Relaxed structures from a DFT study of these cases:
- a single Mo adatom on TiN(111), with a full layer of NH in the places of the next N
- a 2-atom Mo cluster on TiN(111), with a full layer of NH in the places of the next N
- a 3-atom Mo cluster on TiN(111), with a full layer of NH in the places of the next N
- a 4-atom Mo cluster on TiN(111), with a full layer of NH in the places of the next N
- a 5-atom Mo cluster on TiN(111), with a full layer of NH in the places of the next N
- a 6-atom Mo cluster on TiN(111), with a full layer of NH in the places of the next N

They can include metastable forms and reference structures, such as a clean host or a free molecule. Learned potentials proposed many of the starting structures, and made any amorphous part.

A slab (H12Mo6N48O12Ti48, net moment 0.2 μB), relaxed in r2SCAN+rVV10 with the first 48 atoms held:
126
Lattice="10.3475 0 0 -5.1737 8.9612 0 0 0 28.9" pbc="T T F"
O 1.725 0 2
O 6.898 0 2
O -0.862 1.494 2
O 4.311 1.494 2
O 1.725 2.987 2
O 6.898 2.987 2
O -0.862 4.481 2
O 4.311 4.481 2
O -3.449 5.974 2
O 1.725 5.974 2
O -0.862 7.468 2
O 4.311 7.468 2
Ti 3.449 0 2.95
Ti 8.623 0 2.95
Ti 0.862 1.494 2.95
Ti 6.036 1.494 2.95
Ti -1.725 2.987 2.95
Ti 3.449 2.987 2.95
Ti 0.862 4.481 2.95
Ti 6.036 4.481 2.95
Ti -1.725 5.974 2.95
Ti 3.449 5.974 2.95
Ti -4.312 7.468 2.95
Ti 0.862 7.468 2.95
N 0 0 4.17
N 5.174 0 4.17
N 2.587 1.494 4.17
N 7.761 1.494 4.17
N 0 2.987 4.17
N 5.174 2.987 4.17
N -2.587 4.481 4.17
N 2.587 4.481 4.17
N 0 5.974 4.17
N 5.174 5.974 4.17
N -2.587 7.468 4.17
N 2.587 7.468 4.17
Ti 1.725 0 5.389
Ti 6.898 0 5.389
Ti -0.862 1.494 5.389
Ti 4.311 1.494 5.389
Ti 1.725 2.987 5.389
Ti 6.898 2.987 5.389
Ti -0.862 4.481 5.389
Ti 4.311 4.481 5.389
Ti -3.449 5.974 5.389
Ti 1.725 5.974 5.389
Ti -0.862 7.468 5.389
Ti 4.311 7.468 5.389
N 8.628 0.004 6.613
N 0.885 1.494 6.614
N 6.035 1.494 6.625
N -1.719 2.983 6.613
N 3.455 2.994 6.616
N 0.864 4.482 6.606
N 6.027 4.48 6.613
N -1.734 5.96 6.612
N 3.439 5.988 6.612
N -4.31 7.466 6.606
N 0.853 7.468 6.613
N -1.719 8.954 6.616
Ti 0.023 0.006 7.814
Ti 7.779 1.493 7.844
Ti 0.023 2.982 7.814
Ti 2.586 4.492 7.83
Ti -0.013 5.962 7.824
Ti 5.161 5.986 7.824
Ti -2.587 7.456 7.83
Ti 2.643 1.494 7.868
Ti 5.17 2.998 7.865
Ti 7.733 4.444 7.86
Ti 2.559 7.504 7.86
Ti -0.004 8.95 7.865
N -0.826 1.494 9.045
N 1.742 2.988 9.046
N -0.865 4.461 9.036
N 1.707 5.983 9.042
N 6.881 5.965 9.042
N 4.309 7.487 9.036
N -3.432 8.96 9.046
N 6.888 0.009 9.088
N 4.337 1.493 9.082
N 6.888 2.978 9.088
N 4.297 4.508 9.06
N -0.877 7.44 9.06
Ti 6.066 1.493 10.136
Ti -1.682 3.01 10.249
Ti -1.743 5.96 10.243
Ti 3.431 5.988 10.243
Ti 3.491 8.937 10.249
Ti 0.893 1.493 10.265
Ti 3.43 3.037 10.27
Ti 0.855 4.481 10.267
Ti 6.004 4.541 10.287
Ti 0.831 7.407 10.286
Ti 6.029 7.467 10.267
Ti -1.744 8.911 10.269
N 0.033 0.007 11.359
N 0.032 2.98 11.359
N 2.543 4.533 11.351
N -0.035 5.905 11.361
N 5.138 6.043 11.362
N -2.63 7.415 11.351
N 2.659 1.493 11.502
N 7.731 4.428 11.459
N 2.557 7.521 11.459
N 8.011 1.494 11.575
N 4.976 3.376 11.746
N -0.197 8.574 11.744
H 8.909 1.494 12.078
H 2.066 1.492 12.337
H 4.511 4.066 12.341
H -2.282 4.922 12.291
H 2.892 7.027 12.292
H -0.662 7.883 12.339
H 0.003 3.07 12.374
H 2.478 4.493 12.365
H 0.024 5.892 12.377
H 5.197 6.057 12.378
H -2.696 7.456 12.365
H 5.176 8.879 12.374
Mo 4.59 1.494 12.505
Mo 6.83 0.173 12.708
Mo 6.83 2.815 12.708
Mo 5.408 1.493 14.817
Mo 7.331 0.151 14.901
Mo 7.33 2.84 14.901

A slab (H12Mo6N48O12Ti48, net moment 1.6 μB), relaxed in r2SCAN+rVV10 with the first 48 atoms held:
126
Lattice="10.3475 0 0 -5.1737 8.9612 0 0 0 28.9" pbc="T T F"
O 1.725 0 2
O 6.898 0 2
O -0.862 1.494 2
O 4.311 1.494 2
O 1.725 2.987 2
O 6.898 2.987 2
O -0.862 4.481 2
O 4.311 4.481 2
O -3.449 5.974 2
O 1.725 5.974 2
O -0.862 7.468 2
O 4.311 7.468 2
Ti 3.449 0 2.95
Ti 8.623 0 2.95
Ti 0.862 1.494 2.95
Ti 6.036 1.494 2.95
Ti -1.725 2.987 2.95
Ti 3.449 2.987 2.95
Ti 0.862 4.481 2.95
Ti 6.036 4.481 2.95
Ti -1.725 5.974 2.95
Ti 3.449 5.974 2.95
Ti -4.312 7.468 2.95
Ti 0.862 7.468 2.95
N 0 0 4.17
N 5.174 0 4.17
N 2.587 1.494 4.17
N 7.761 1.494 4.17
N 0 2.987 4.17
N 5.174 2.987 4.17
N -2.587 4.481 4.17
N 2.587 4.481 4.17
N 0 5.974 4.17
N 5.174 5.974 4.17
N -2.587 7.468 4.17
N 2.587 7.468 4.17
Ti 1.725 0 5.389
Ti 6.898 0 5.389
Ti -0.862 1.494 5.389
Ti 4.311 1.494 5.389
Ti 1.725 2.987 5.389
Ti 6.898 2.987 5.389
Ti -0.862 4.481 5.389
Ti 4.311 4.481 5.389
Ti -3.449 5.974 5.389
Ti 1.725 5.974 5.389
Ti -0.862 7.468 5.389
Ti 4.311 7.468 5.389
N 3.456 0.009 6.618
N 0.863 1.491 6.606
N 6.025 1.493 6.618
N 3.445 2.997 6.611
N 8.61 2.971 6.613
N 0.855 4.478 6.611
N 6.036 4.481 6.607
N -1.723 5.972 6.614
N 3.455 5.98 6.611
N -4.292 7.471 6.614
N 0.862 7.471 6.626
N 3.45 8.956 6.614
Ti 2.583 1.511 7.835
Ti -0.02 2.969 7.82
Ti 5.164 2.998 7.838
Ti 2.575 4.507 7.84
Ti 7.758 4.467 7.818
Ti -0.005 5.964 7.844
Ti 5.195 5.983 7.825
Ti -5.167 8.957 7.825
Ti 5.17 0.007 7.875
Ti 7.729 1.455 7.862
Ti -2.537 7.48 7.867
Ti 2.598 7.465 7.858
N 9.478 1.485 9.039
N 1.71 2.993 9.034
N -0.88 4.455 9.043
N 4.313 4.499 9.037
N -3.434 5.975 9.039
N 4.343 7.469 9.049
N 1.744 0.008 9.054
N 4.299 1.515 9.069
N 6.883 2.974 9.053
N 1.725 5.975 9.074
N -0.841 7.473 9.089
N 1.711 8.944 9.083
Ti 8.672 0.011 10.231
Ti 3.437 3.01 10.242
Ti 0.862 4.417 10.227
Ti 3.506 5.949 10.25
Ti -1.769 5.958 10.236
Ti 0.875 7.428 10.159
Ti 3.431 0.058 10.317
Ti 0.858 1.494 10.268
Ti 5.987 1.539 10.304
Ti 8.596 2.971 10.264
Ti 6.035 4.496 10.268
Ti -4.299 7.479 10.256
N 0.029 0.002 11.359
N 2.525 1.564 11.363
N -0.031 2.965 11.357
N 5.141 3.073 11.355
N 7.75 4.465 11.357
N 5.216 5.987 11.367
N 7.724 1.453 11.499
N 2.544 4.541 11.464
N -0.107 5.768 11.543
N -2.506 7.47 11.478
N 2.835 7.443 11.602
N 4.892 0.444 11.836
H -0.571 4.968 11.994
H 3.694 7.484 12.17
H 8.104 1.927 12.324
H 2.848 4 12.28
H -3.083 7.392 12.32
H 0.036 0.085 12.373
H 4.516 1.176 12.441
H 2.484 1.535 12.379
H 0.085 2.953 12.369
H 5.205 3.114 12.369
H 7.689 4.527 12.372
H 5.187 5.907 12.382
Mo 1.576 8.771 12.514
Mo -0.599 7.448 12.661
Mo 1.616 6.071 12.8
Mo 1.272 8.071 14.812
Mo -0.527 6.692 14.873
Mo 1.804 5.604 14.96

A slab (H12Mo6N48O12Ti48, net moment 0.1 μB), relaxed in r2SCAN+rVV10 with the first 48 atoms held:
126
Lattice="10.3475 0 0 -5.1737 8.9612 0 0 0 28.9" pbc="T T F"
O 1.725 0 2
O 6.898 0 2
O -0.862 1.494 2
O 4.311 1.494 2
O 1.725 2.987 2
O 6.898 2.987 2
O -0.862 4.481 2
O 4.311 4.481 2
O -3.449 5.974 2
O 1.725 5.974 2
O -0.862 7.468 2
O 4.311 7.468 2
Ti 3.449 0 2.95
Ti 8.623 0 2.95
Ti 0.862 1.494 2.95
Ti 6.036 1.494 2.95
Ti -1.725 2.987 2.95
Ti 3.449 2.987 2.95
Ti 0.862 4.481 2.95
Ti 6.036 4.481 2.95
Ti -1.725 5.974 2.95
Ti 3.449 5.974 2.95
Ti -4.312 7.468 2.95
Ti 0.862 7.468 2.95
N 0 0 4.17
N 5.174 0 4.17
N 2.587 1.494 4.17
N 7.761 1.494 4.17
N 0 2.987 4.17
N 5.174 2.987 4.17
N -2.587 4.481 4.17
N 2.587 4.481 4.17
N 0 5.974 4.17
N 5.174 5.974 4.17
N -2.587 7.468 4.17
N 2.587 7.468 4.17
Ti 1.725 0 5.389
Ti 6.898 0 5.389
Ti -0.862 1.494 5.389
Ti 4.311 1.494 5.389
Ti 1.725 2.987 5.389
Ti 6.898 2.987 5.389
Ti -0.862 4.481 5.389
Ti 4.311 4.481 5.389
Ti -3.449 5.974 5.389
Ti 1.725 5.974 5.389
Ti -0.862 7.468 5.389
Ti 4.311 7.468 5.389
N 3.444 0.005 6.612
N 8.626 0.004 6.615
N 0.864 1.499 6.615
N 6.036 1.495 6.605
N -1.719 2.985 6.614
N 3.446 2.988 6.611
N 0.865 4.472 6.617
N 6.03 4.477 6.613
N -1.728 5.967 6.613
N 3.45 5.968 6.616
N 0.867 7.462 6.607
N 6.029 7.474 6.609
Ti 0.002 0.012 7.847
Ti 2.574 1.514 7.841
Ti 7.751 1.501 7.819
Ti -0.005 2.977 7.845
Ti 5.169 2.973 7.845
Ti 7.76 4.45 7.831
Ti 2.594 4.468 7.839
Ti 0.006 5.956 7.814
Ti 5.176 5.985 7.824
Ti -2.602 7.461 7.803
Ti 2.604 7.464 7.818
Ti 0.015 8.96 7.792
N 1.711 0.015 9.041
N 4.317 1.502 9.019
N 1.726 5.982 9.041
N 6.877 5.963 9.02
N -0.858 7.471 8.99
N 1.745 8.951 9.046
N -0.839 1.505 9.077
N 1.714 3 9.091
N 6.894 2.961 9.05
N -0.88 4.485 9.061
N 4.299 4.45 9.068
N 4.336 7.464 9.056
Ti -1.699 8.952 10.128
Ti 6.01 4.466 10.224
Ti -1.766 6.025 10.231
Ti 8.65 -0.001 10.263
Ti 6.071 1.478 10.268
Ti 8.585 2.956 10.289
Ti 0.864 4.517 10.277
Ti 3.454 5.984 10.281
Ti -4.297 7.447 10.288
Ti 0.861 7.459 10.285
Ti 0.918 1.502 10.358
Ti 3.401 2.96 10.364
N 2.613 7.474 11.347
N 7.762 1.475 11.377
N 2.582 4.541 11.356
N 7.758 4.478 11.427
N 0.011 5.998 11.398
N 5.189 5.962 11.354
N -2.508 7.447 11.358
N 0.016 8.896 11.397
N 0.036 0.013 11.514
N 5.158 2.966 11.525
N -0.108 3.072 11.482
N 2.311 1.911 11.947
H 7.134 4.717 12.217
H 0.08 2.519 12.317
H 4.615 8.824 12.33
Mo 4.194 1.236 12.387
H 7.75 1.469 12.394
H 5.456 3.455 12.374
H 2.494 4.628 12.367
H 5.13 6.03 12.369
H 2.481 7.467 12.357
Mo -3.12 8.865 12.514
H 1.993 2.582 12.666
Mo -0.896 4.775 12.716
Mo -0.759 7.398 12.766
H -3.891 7.782 13.824
H 0.194 4.304 14.138
Mo -2.608 6.29 14.143
H 0.427 7.661 14.169
Mo -0.533 6.038 14.792

A slab (H12Mo6N48O12Ti48, net moment 0.1 μB), relaxed in RPBE with the first 48 atoms held:
126
Lattice="10.3475 0 0 -5.1737 8.9612 0 0 0 28.9" pbc="T T F"
O 1.725 0 2
O 6.898 0 2
O -0.862 1.494 2
O 4.311 1.494 2
O 1.725 2.987 2
O 6.898 2.987 2
O -0.862 4.481 2
O 4.311 4.481 2
O -3.449 5.974 2
O 1.725 5.974 2
O -0.862 7.468 2
O 4.311 7.468 2
Ti 3.449 0 2.95
Ti 8.623 0 2.95
Ti 0.862 1.494 2.95
Ti 6.036 1.494 2.95
Ti -1.725 2.987 2.95
Ti 3.449 2.987 2.95
Ti 0.862 4.481 2.95
Ti 6.036 4.481 2.95
Ti -1.725 5.974 2.95
Ti 3.449 5.974 2.95
Ti -4.312 7.468 2.95
Ti 0.862 7.468 2.95
N 0 0 4.17
N 5.174 0 4.17
N 2.587 1.494 4.17
N 7.761 1.494 4.17
N 0 2.987 4.17
N 5.174 2.987 4.17
N -2.587 4.481 4.17
N 2.587 4.481 4.17
N 0 5.974 4.17
N 5.174 5.974 4.17
N -2.587 7.468 4.17
N 2.587 7.468 4.17
Ti 1.725 0 5.389
Ti 6.898 0 5.389
Ti -0.862 1.494 5.389
Ti 4.311 1.494 5.389
Ti 1.725 2.987 5.389
Ti 6.898 2.987 5.389
Ti -0.862 4.481 5.389
Ti 4.311 4.481 5.389
Ti -3.449 5.974 5.389
Ti 1.725 5.974 5.389
Ti -0.862 7.468 5.389
Ti 4.311 7.468 5.389
N 3.446 0.001 6.638
N 0.861 1.494 6.647
N 6.034 1.494 6.646
N -1.721 2.988 6.642
N 3.448 2.99 6.649
N 0.873 4.475 6.65
N 6.038 4.485 6.649
N -1.72 5.973 6.642
N 0.866 7.466 6.644
N 6.029 7.469 6.644
N 3.444 8.96 6.646
N 3.447 5.972 6.654
Ti 2.588 1.49 7.901
Ti 7.76 1.508 7.896
Ti -0.005 2.984 7.898
Ti 5.172 2.994 7.896
Ti -2.573 4.479 7.888
Ti 2.596 4.477 7.929
Ti 0.016 5.964 7.888
Ti 5.168 5.979 7.921
Ti -2.591 7.462 7.879
Ti 2.589 7.469 7.92
Ti -0.015 8.957 7.875
Ti 5.161 8.958 7.894
N 1.718 0.013 9.111
N -0.864 1.505 9.123
N 4.307 1.49 9.115
N 1.743 2.99 9.145
N 6.899 2.982 9.119
N -0.869 4.48 9.127
N 6.89 5.979 9.11
N -0.875 7.458 9.104
N 1.738 8.951 9.119
N 4.31 4.495 9.171
N 1.749 5.969 9.155
N 4.3 7.459 9.152
Ti 6.034 1.406 10.297
Ti 0.87 1.566 10.329
Ti 6.035 4.447 10.293
Ti 0.8 4.507 10.329
Ti -1.745 6.022 10.316
Ti 0.806 7.418 10.337
Ti -4.31 7.524 10.315
Ti 3.433 0.003 10.357
Ti 8.687 0.034 10.361
Ti 3.494 2.951 10.399
Ti 8.614 2.962 10.365
Ti 3.453 6.001 10.416
N 2.567 1.477 11.498
N 7.73 1.476 11.479
N 0.002 3.004 11.499
N -0.058 5.959 11.483
N 5.287 5.992 11.531
N -2.591 7.478 11.463
N -0.015 8.938 11.461
N 5.214 2.96 11.621
N 2.491 7.528 11.636
N 2.623 4.433 11.715
N 5.139 8.903 11.738
N 7.695 4.407 11.796
H 6.323 5.947 11.755
H 2.105 8.486 11.841
H 6.205 2.687 11.874
H 0.818 0.417 12.114
H 1.819 3.861 12.074
H -1.732 4.777 12.118
H 2.657 1.499 12.518
H 7.836 1.527 12.499
H -0.11 2.928 12.513
H 0.03 6.045 12.5
H -2.581 7.484 12.487
H -0.078 8.955 12.482
Mo 5.181 6.007 13.604
Mo 5.105 3.281 13.688
Mo 3.164 4.812 13.69
Mo 2.81 7.334 13.687
Mo 6.995 4.371 13.848
Mo 4.675 8.409 13.794

A slab (H12Mo6N48O12Ti48), relaxed in PBEsol with the first 48 atoms held:
126
Lattice="10.3475 0 0 -5.1737 8.9612 0 0 0 28.9" pbc="T T F"
O 1.725 0 2
O 6.898 0 2
O -0.862 1.494 2
O 4.311 1.494 2
O 1.725 2.987 2
O 6.898 2.987 2
O -0.862 4.481 2
O 4.311 4.481 2
O -3.449 5.974 2
O 1.725 5.974 2
O -0.862 7.468 2
O 4.311 7.468 2
Ti 3.449 0 2.95
Ti 8.623 0 2.95
Ti 0.862 1.494 2.95
Ti 6.036 1.494 2.95
Ti -1.725 2.987 2.95
Ti 3.449 2.987 2.95
Ti 0.862 4.481 2.95
Ti 6.036 4.481 2.95
Ti -1.725 5.974 2.95
Ti 3.449 5.974 2.95
Ti -4.312 7.468 2.95
Ti 0.862 7.468 2.95
N 0 0 4.17
N 5.174 0 4.17
N 2.587 1.494 4.17
N 7.761 1.494 4.17
N 0 2.987 4.17
N 5.174 2.987 4.17
N -2.587 4.481 4.17
N 2.587 4.481 4.17
N 0 5.974 4.17
N 5.174 5.974 4.17
N -2.587 7.468 4.17
N 2.587 7.468 4.17
Ti 1.725 0 5.389
Ti 6.898 0 5.389
Ti -0.862 1.494 5.389
Ti 4.311 1.494 5.389
Ti 1.725 2.987 5.389
Ti 6.898 2.987 5.389
Ti -0.862 4.481 5.389
Ti 4.311 4.481 5.389
Ti -3.449 5.974 5.389
Ti 1.725 5.974 5.389
Ti -0.862 7.468 5.389
Ti 4.311 7.468 5.389
N 3.446 0.003 6.593
N 0.862 1.496 6.601
N 6.035 1.492 6.601
N -1.72 2.987 6.597
N 3.447 2.99 6.604
N 0.872 4.476 6.605
N 6.038 4.484 6.602
N -1.72 5.973 6.597
N 3.446 5.971 6.608
N 0.865 7.465 6.6
N 6.029 7.47 6.599
N 3.445 8.959 6.6
Ti 10.334 0.002 7.818
Ti 2.589 1.491 7.828
Ti 7.763 1.506 7.818
Ti -0.004 2.986 7.824
Ti 5.172 2.993 7.818
Ti -2.573 4.479 7.813
Ti 0.013 5.964 7.815
Ti 5.167 5.978 7.835
Ti -2.587 7.465 7.803
Ti 2.589 7.469 7.843
Ti -0.017 8.957 7.804
Ti 2.597 4.478 7.855
N 1.721 0.019 9.005
N -0.863 1.508 9.018
N 4.307 1.485 9.011
N 1.741 2.991 9.039
N 6.902 2.977 9.011
N -0.872 4.479 9.025
N 1.748 5.969 9.05
N 6.894 5.978 8.997
N -0.879 7.46 9.002
N 4.296 7.459 9.042
N 1.738 8.95 9.012
N 4.309 4.496 9.061
Ti 3.435 0 10.231
Ti 8.684 0.038 10.228
Ti 6.034 1.405 10.162
Ti 0.868 1.565 10.199
Ti 3.491 2.944 10.248
Ti 8.616 2.957 10.226
Ti 6.036 4.446 10.152
Ti 0.803 4.509 10.202
Ti -1.744 6.02 10.187
Ti 0.797 7.415 10.196
Ti -4.308 7.527 10.156
Ti 3.453 6.003 10.283
N 2.564 1.476 11.346
N 7.724 1.478 11.33
N 0.002 3.007 11.346
N -0.061 5.959 11.331
N 5.304 5.994 11.33
N -2.602 7.473 11.307
N -0.008 8.937 11.309
N 5.221 2.96 11.43
N 2.495 7.544 11.434
N 2.605 4.425 11.517
N 5.159 8.914 11.536
N 7.691 4.424 11.594
H 6.356 6.012 11.558
H 6.221 2.679 11.708
H 2.049 8.488 11.656
H 0.885 0.358 11.916
H 1.838 3.795 11.895
H -1.705 4.729 11.929
H 5.106 0.002 12.334
H -2.617 7.465 12.338
H 2.667 1.523 12.369
H 7.831 1.516 12.357
H -0.113 2.911 12.363
H 0.043 6.049 12.35
Mo 5.097 3.325 13.443
Mo 3.185 4.827 13.435
Mo 5.187 6.013 13.361
Mo 2.847 7.33 13.431
Mo 4.69 8.397 13.532
Mo 6.98 4.405 13.593

A slab (H12Mo6N48O12Ti48, net moment 0.2 μB), relaxed in RPBE with the first 48 atoms held:
126
Lattice="10.3475 0 0 -5.1737 8.9612 0 0 0 28.9" pbc="T T F"
O 1.725 0 2
O 6.898 0 2
O -0.862 1.494 2
O 4.311 1.494 2
O 1.725 2.987 2
O 6.898 2.987 2
O -0.862 4.481 2
O 4.311 4.481 2
O -3.449 5.974 2
O 1.725 5.974 2
O -0.862 7.468 2
O 4.311 7.468 2
Ti 3.449 0 2.95
Ti 8.623 0 2.95
Ti 0.862 1.494 2.95
Ti 6.036 1.494 2.95
Ti -1.725 2.987 2.95
Ti 3.449 2.987 2.95
Ti 0.862 4.481 2.95
Ti 6.036 4.481 2.95
Ti -1.725 5.974 2.95
Ti 3.449 5.974 2.95
Ti -4.312 7.468 2.95
Ti 0.862 7.468 2.95
N 0 0 4.17
N 5.174 0 4.17
N 2.587 1.494 4.17
N 7.761 1.494 4.17
N 0 2.987 4.17
N 5.174 2.987 4.17
N -2.587 4.481 4.17
N 2.587 4.481 4.17
N 0 5.974 4.17
N 5.174 5.974 4.17
N -2.587 7.468 4.17
N 2.587 7.468 4.17
Ti 1.725 0 5.389
Ti 6.898 0 5.389
Ti -0.862 1.494 5.389
Ti 4.311 1.494 5.389
Ti 1.725 2.987 5.389
Ti 6.898 2.987 5.389
Ti -0.862 4.481 5.389
Ti 4.311 4.481 5.389
Ti -3.449 5.974 5.389
Ti 1.725 5.974 5.389
Ti -0.862 7.468 5.389
Ti 4.311 7.468 5.389
N 8.629 0.005 6.646
N 0.885 1.494 6.647
N -1.719 2.983 6.646
N 3.455 2.995 6.648
N 0.863 4.482 6.64
N 6.027 4.48 6.645
N -1.735 5.96 6.646
N 3.439 5.989 6.646
N -4.311 7.466 6.639
N 0.854 7.468 6.645
N -1.718 8.954 6.648
N 6.036 1.494 6.658
Ti 0.025 0.006 7.872
Ti 2.644 1.494 7.921
Ti 7.779 1.494 7.9
Ti 0.025 2.982 7.872
Ti 5.171 2.999 7.918
Ti 7.732 4.441 7.917
Ti 2.588 4.492 7.884
Ti -0.014 5.964 7.878
Ti 5.16 5.985 7.878
Ti -2.586 7.456 7.884
Ti 2.558 7.508 7.917
Ti -0.003 8.95 7.918
N 1.745 0 9.119
N -0.828 1.494 9.122
N 1.745 2.987 9.119
N -0.867 4.458 9.11
N 4.298 4.506 9.137
N 1.706 5.988 9.115
N 6.88 5.96 9.115
N -0.876 7.443 9.136
N 4.306 7.49 9.11
N 6.888 0.013 9.165
N 4.341 1.494 9.156
N 6.888 2.974 9.165
Ti 6.065 1.494 10.232
Ti 0.855 4.484 10.349
Ti -1.742 5.961 10.331
Ti 3.432 5.988 10.331
Ti 6.029 7.465 10.349
Ti 0.89 1.494 10.352
Ti -1.686 3.008 10.357
Ti 3.431 3.037 10.364
Ti 6.004 4.534 10.391
Ti 0.83 7.414 10.391
Ti -1.743 8.912 10.364
Ti 3.488 8.94 10.357
N 0.038 0.004 11.476
N 0.038 2.983 11.476
N 2.541 4.534 11.465
N -0.035 5.904 11.478
N 5.139 6.044 11.478
N -2.633 7.414 11.465
N 2.663 1.494 11.648
N 7.731 4.433 11.597
N 2.557 7.516 11.597
N 8.022 1.494 11.739
N 4.974 3.377 11.896
N -0.2 8.572 11.896
H 8.937 1.494 12.218
H -2.274 4.957 12.413
H 2.9 6.991 12.413
H 2.039 1.494 12.466
H 0.025 3.077 12.495
H 4.496 4.058 12.501
H 2.465 4.501 12.483
H 0.019 5.883 12.498
H 5.193 6.066 12.498
H -2.709 7.448 12.483
H -0.678 7.891 12.5
H 5.199 8.872 12.495
Mo 4.577 1.494 12.648
Mo 6.84 0.155 12.872
Mo 6.84 2.833 12.872
Mo 5.419 1.494 14.996
Mo 7.336 0.12 15.096
Mo 7.336 2.868 15.096

A slab (H12Mo6N48O12Ti48), relaxed in PBEsol with the first 48 atoms held:
126
Lattice="10.3475 0 0 -5.1737 8.9612 0 0 0 28.9" pbc="T T F"
O 1.725 0 2
O 6.898 0 2
O -0.862 1.494 2
O 4.311 1.494 2
O 1.725 2.987 2
O 6.898 2.987 2
O -0.862 4.481 2
O 4.311 4.481 2
O -3.449 5.974 2
O 1.725 5.974 2
O -0.862 7.468 2
O 4.311 7.468 2
Ti 3.449 0 2.95
Ti 8.623 0 2.95
Ti 0.862 1.494 2.95
Ti 6.036 1.494 2.95
Ti -1.725 2.987 2.95
Ti 3.449 2.987 2.95
Ti 0.862 4.481 2.95
Ti 6.036 4.481 2.95
Ti -1.725 5.974 2.95
Ti 3.449 5.974 2.95
Ti -4.312 7.468 2.95
Ti 0.862 7.468 2.95
N 0 0 4.17
N 5.174 0 4.17
N 2.587 1.494 4.17
N 7.761 1.494 4.17
N 0 2.987 4.17
N 5.174 2.987 4.17
N -2.587 4.481 4.17
N 2.587 4.481 4.17
N 0 5.974 4.17
N 5.174 5.974 4.17
N -2.587 7.468 4.17
N 2.587 7.468 4.17
Ti 1.725 0 5.389
Ti 6.898 0 5.389
Ti -0.862 1.494 5.389
Ti 4.311 1.494 5.389
Ti 1.725 2.987 5.389
Ti 6.898 2.987 5.389
Ti -0.862 4.481 5.389
Ti 4.311 4.481 5.389
Ti -3.449 5.974 5.389
Ti 1.725 5.974 5.389
Ti -0.862 7.468 5.389
Ti 4.311 7.468 5.389
N 8.63 0.003 6.601
N 0.884 1.494 6.602
N 6.035 1.494 6.61
N -1.718 2.984 6.601
N 3.454 2.994 6.603
N 0.863 4.482 6.595
N 6.028 4.48 6.6
N -1.735 5.962 6.6
N 3.439 5.987 6.6
N -4.311 7.467 6.595
N 0.854 7.468 6.6
N -1.719 8.954 6.603
Ti 0.027 0.005 7.798
Ti 2.638 1.494 7.846
Ti 7.783 1.494 7.817
Ti 0.027 2.983 7.798
Ti 5.169 3 7.839
Ti 7.735 4.447 7.838
Ti 2.585 4.492 7.81
Ti -0.013 5.963 7.802
Ti 5.161 5.986 7.802
Ti -2.589 7.456 7.81
Ti 2.561 7.501 7.838
Ti -0.005 8.948 7.839
N 1.74 -0.001 9.017
N 6.889 0.008 9.049
N -0.822 1.494 9.01
N 4.342 1.494 9.048
N 1.74 2.988 9.017
N 6.889 2.979 9.049
N -0.865 4.462 9.005
N 4.295 4.511 9.026
N 1.706 5.983 9.011
N 6.88 5.966 9.011
N -0.878 7.438 9.026
N 4.309 7.487 9.005
Ti 6.076 1.494 10.089
Ti 0.894 1.494 10.226
Ti -1.685 3.007 10.21
Ti 3.426 3.04 10.219
Ti 0.854 4.48 10.222
Ti 6.004 4.542 10.24
Ti -1.744 5.958 10.203
Ti 3.43 5.99 10.203
Ti 0.83 7.406 10.24
Ti 6.027 7.469 10.222
Ti -1.747 8.908 10.218
Ti 3.488 8.942 10.21
N 0.025 0.008 11.324
N 0.025 2.979 11.324
N 2.548 4.529 11.311
N -0.035 5.911 11.323
N 5.138 6.038 11.323
N -2.626 7.42 11.311
N 7.729 4.437 11.421
N 2.555 7.511 11.421
N 2.666 1.494 11.472
N 8.004 1.494 11.525
N 4.978 3.371 11.688
N -0.196 8.578 11.688
H 8.935 1.494 12.002
H 2.042 1.493 12.298
H -0.02 3.077 12.346
H 4.497 4.066 12.287
H 2.478 4.478 12.333
H -2.26 4.941 12.252
H 0.038 5.91 12.346
H 5.212 6.038 12.347
H 2.914 7.008 12.252
H -2.696 7.471 12.333
H -0.677 7.883 12.286
H 5.154 8.872 12.346
Mo 4.585 1.494 12.41
Mo 6.838 0.15 12.607
Mo 6.838 2.838 12.607
Mo 5.423 1.494 14.704
Mo 7.334 0.152 14.798
Mo 7.333 2.837 14.798
